Relaxed surfaces of GaSn2Sb (I-42d)

Miller indices refer to the conventional cell with roughly a = 6.4 Å, c = 13.0 Å. A slab's termination, or an adsorbate's site, needn't be the most stable one. Unless it was free, the lattice is the bulk crystal's, which may come from another functional.

A (001) slab with H added as an adsorbate (Ga4HSb4Sn8), relaxed in RPBE with the first 10 atoms held:
17
Lattice="6.5235 0 0 0 6.5235 0 0 0 25.759" pbc="T T F"
Sb 0.543 6 5.754
Ga 2.467 4.098 6.509
Sn 1.763 1.557 7.478
Sn 4.913 5.062 7.488
Ga 3.262 0 9.17
Sb 0 3.262 9.17
Sn 4.893 1.447 10.81
Sn 1.631 5.076 10.81
Ga 0 0 12.449
Sb 3.262 3.262 12.449
Sn 1.382 1.627 14.09
Sn 5.106 4.902 14.122
Sb 3.359 0.168 15.687
Ga 0.071 3.288 15.827
Sn 2.241 4.358 17.102
Sn 4.487 2.355 17.382
H 1.928 4.987 18.716

A (001) slab with H added as an adsorbate (Ga4HSb4Sn8), relaxed in RPBE with the first 10 atoms held:
17
Lattice="6.5235 0 0 0 6.5235 0 0 0 25.759" pbc="T T F"
Sn 4.204 1.778 5.63
Sn 1.976 3.655 6.614
Ga 5.971 2.992 7.404
Sb 3.106 6.293 7.579
Sn 1.447 1.631 9.17
Sn 5.076 4.893 9.17
Ga 0 0 10.81
Sb 3.262 3.262 10.81
Sn 4.893 1.447 12.449
Sn 1.631 5.076 12.449
Ga 3.274 0.053 14.126
Sb 6.463 3.24 14.072
Sn 1.809 1.715 15.778
Sn 4.855 5.013 15.776
Ga 2.61 3.963 17.214
Sb 0.636 5.966 17.286
H 2.983 3.642 18.722

A (001) slab with H added as an adsorbate (Ga4HSb4Sn8), relaxed in RPBE with the first 10 atoms held:
17
Lattice="6.5235 0 0 0 6.5235 0 0 0 25.759" pbc="T T F"
Sb 0.543 6 5.754
Ga 2.467 4.098 6.509
Sn 1.763 1.557 7.478
Sn 4.913 5.062 7.488
Ga 3.262 0 9.17
Sb 0 3.262 9.17
Sn 4.893 1.447 10.81
Sn 1.631 5.076 10.81
Ga 0 0 12.449
Sb 3.262 3.262 12.449
Sn 5.178 4.797 14.105
Sn 1.468 1.581 14.188
Sb 3.209 6.212 15.74
Ga 5.942 2.739 15.833
Sn 2.466 3.4 16.488
H 0.61 3.576 16.999
Sn 4.38 1.495 17.825
